Relaxed structures: Immm RbO(001) on Fd-3m Ge(110)

3 cells of RbO(001) on 3 of Ge(110), with [110] along [1-1-2]; the film is strained by −3.4% and −4.9% in the plane and +3.6% along its normal. The learned potential PET-MAD placed the film on the substrate, for up to three pairs of terminations. DFT then relaxed up to 6 Å on each side of the interface, with the rest of the substrate held and the rest of the film rigid, and the same atoms of each slab alone.

The interface (66 Ge, 6 H, 36 O and 36 Rb atoms), relaxed in r2SCAN+rVV10:
144
Lattice="4.0008 5.658 0 -8.0016 5.658 0 0 0 60.48" pbc="T T F"
H -6 5.136 7.45
H -1.999 5.136 7.45
H 2.002 5.136 7.45
H 0.011 1.942 7.453
H -3.99 7.6 7.453
H 0.011 7.6 7.453
Ge -3.997 2.852 8.695
Ge 0.004 2.852 8.695
Ge -1.997 4.229 8.695
Ge 2.004 4.229 8.695
Ge -3.997 8.509 8.695
Ge -1.997 9.887 8.695
Ge 0.004 1.418 10.666
Ge -5.998 5.659 10.667
Ge -1.997 5.659 10.667
Ge 2.004 5.659 10.667
Ge -3.997 7.076 10.666
Ge 0.004 7.076 10.666
Ge -3.999 2.829 12.669
Ge 0.002 2.829 12.669
Ge -5.999 4.246 12.669
Ge -1.998 4.246 12.669
Ge 2.003 4.246 12.669
Ge -3.999 8.487 12.669
Ge 0 1.415 14.67
Ge -6.001 5.658 14.67
Ge -2 5.658 14.67
Ge 2 5.658 14.67
Ge -4.001 7.072 14.67
Ge 0 7.072 14.67
Ge -4.001 2.829 16.67
Ge 0 2.829 16.67
Ge -6.001 4.244 16.67
Ge -2 4.244 16.67
Ge 2 4.244 16.67
Ge -4.001 8.487 16.67
Ge 0 1.415 18.67
Ge -6.001 5.658 18.67
Ge -2 5.658 18.67
Ge 2 5.658 18.67
Ge -4.001 7.072 18.67
Ge 0 7.072 18.67
Ge -4.001 2.829 20.671
Ge 0 2.829 20.671
Ge -6.001 4.244 20.671
Ge -2 4.244 20.671
Ge 2 4.244 20.671
Ge -4.001 8.487 20.671
Ge 0 1.415 22.671
Ge -6.001 5.658 22.671
Ge -2 5.658 22.671
Ge 2 5.658 22.671
Ge -4.001 7.072 22.671
Ge 0 7.072 22.671
Ge -4.011 2.841 24.649
Ge -1.989 4.224 24.647
Ge 0.01 2.817 24.696
Ge -6.005 4.258 24.699
Ge 2.007 4.255 24.695
Ge -3.997 8.469 24.701
Ge -0.015 7.075 26.637
Ge -1.976 5.622 26.653
Ge 2.008 5.728 26.682
Ge -3.991 6.987 26.692
Ge 0.015 1.486 26.761
Ge -6.019 5.598 26.761
Ge -3.895 8.794 28.33
Ge -4.116 3.114 28.354
Ge -1.862 3.913 28.37
Ge 1.92 3.994 28.4
Ge -6.002 4.556 29.046
Ge 0.04 2.503 29.057
Rb 2.162 5.742 31.647
Rb -4.837 7.461 31.671
Rb -3.288 3.815 31.778
O 1.996 3.565 33.419
O 0.705 7.305 33.443
O -4.622 9.665 33.405
O -1.927 2.144 33.476
O -4.674 5.426 33.51
O -3.31 5.941 33.467
Rb 0.042 2.846 35.111
Rb -6.653 4.714 35.107
Rb -1.297 6.617 35.093
Rb -3.296 3.781 35.208
Rb 2.039 5.661 35.172
Rb -4.643 7.579 35.185
O 0 0.705 36.973
O -1.325 4.482 36.97
O 0.074 4.978 36.973
O -6.603 6.856 36.97
O -2.666 8.245 36.976
O -1.268 8.742 36.971
Rb 0.035 2.839 38.72
Rb -6.633 4.725 38.72
Rb -1.299 6.611 38.72
Rb -3.296 3.782 38.82
Rb 2.038 5.668 38.82
Rb -4.63 7.554 38.82
O -1.929 2.171 40.59
O 2.004 3.511 40.586
O -4.664 5.397 40.586
O -3.262 5.943 40.59
O 0.67 7.283 40.586
O -4.596 9.715 40.59
Rb -3.299 3.782 42.358
Rb 2.035 5.668 42.358
Rb -4.633 7.554 42.358
Rb 0.038 2.839 42.458
Rb -6.63 4.725 42.458
Rb -1.296 6.611 42.458
O 0.004 0.682 44.225
O -1.33 4.454 44.225
O 0.072 5 44.228
O -6.596 6.886 44.228
O -2.664 8.226 44.225
O -1.262 8.772 44.228
Rb 0.035 2.839 45.996
Rb -6.633 4.725 45.996
Rb -1.299 6.611 45.996
Rb -3.296 3.782 46.096
Rb 2.038 5.668 46.096
Rb -4.63 7.554 46.096
O 1.995 3.528 47.843
O -4.673 5.414 47.843
O 0.661 7.3 47.843
O -1.927 2.146 47.85
O -3.26 5.918 47.85
O -4.594 9.69 47.85
Rb 0.037 2.831 49.661
Rb -3.304 3.777 49.668
Rb -6.631 4.717 49.661
Rb 2.031 5.663 49.668
Rb -1.297 6.603 49.661
Rb -4.637 7.549 49.668
O -0.009 0.694 51.417
O -1.343 4.466 51.417
O 0.076 4.969 51.425
O -6.592 6.855 51.425
O -2.676 8.238 51.417
O -1.258 8.741 51.425
Rb 0.027 2.832 53.039
Rb -6.641 4.718 53.039
Rb -1.306 6.604 53.039

The strained slab of Immm RbO(001) alone (36 O and 36 Rb atoms), relaxed in r2SCAN+rVV10:
72
Lattice="4.0008 5.658 0 -8.0016 5.658 0 0 0 34.56" pbc="T T F"
Rb -3.193 3.807 6.693
Rb 1.982 5.633 6.68
Rb -4.66 7.525 6.685
O 0.674 7.307 8.247
O -4.602 9.673 8.236
O -1.901 2.119 8.252
O 1.985 3.512 8.26
O -4.654 5.393 8.251
O -3.249 5.92 8.266
Rb 0.04 2.828 10.005
Rb -6.63 4.714 9.984
Rb -1.287 6.611 9.995
Rb -3.288 3.771 10.062
Rb 2.044 5.653 10.058
Rb -4.625 7.544 10.062
O 0.006 0.696 11.837
O -1.327 4.475 11.836
O 0.081 4.973 11.835
O -6.588 6.851 11.831
O -2.661 8.245 11.833
O -1.254 8.744 11.833
Rb 0.043 2.837 13.592
Rb -6.625 4.723 13.592
Rb -1.291 6.609 13.592
Rb -3.288 3.78 13.691
Rb 2.046 5.666 13.691
Rb -4.622 7.552 13.691
O -1.921 2.169 15.462
O 2.012 3.509 15.458
O -4.656 5.395 15.458
O -3.254 5.941 15.462
O 0.678 7.281 15.458
O -4.588 9.713 15.462
Rb -3.291 3.78 17.23
Rb 2.043 5.666 17.23
Rb -4.625 7.552 17.23
Rb 0.046 2.837 17.329
Rb -6.622 4.723 17.329
Rb -1.288 6.609 17.329
O 0.012 0.68 19.096
O -1.322 4.452 19.096
O 0.08 4.998 19.1
O -6.588 6.884 19.1
O -2.656 8.224 19.096
O -1.254 8.77 19.1
Rb 0.043 2.837 20.868
Rb -6.625 4.723 20.868
Rb -1.291 6.609 20.868
Rb -3.288 3.78 20.967
Rb 2.046 5.666 20.967
Rb -4.622 7.552 20.967
O -1.919 2.144 22.722
O 2.003 3.526 22.715
O -4.665 5.412 22.715
O -3.252 5.916 22.722
O 0.669 7.298 22.715
O -4.586 9.688 22.722
Rb 0.045 2.829 24.532
Rb -3.296 3.775 24.539
Rb -6.623 4.715 24.532
Rb 2.039 5.661 24.539
Rb -1.289 6.601 24.532
Rb -4.629 7.547 24.539
O -0.001 0.692 26.289
O -1.334 4.464 26.289
O 0.084 4.967 26.297
O -6.584 6.853 26.297
O -2.668 8.236 26.289
O -1.25 8.739 26.297
Rb 0.035 2.83 27.911
Rb -6.633 4.716 27.911
Rb -1.298 6.602 27.911
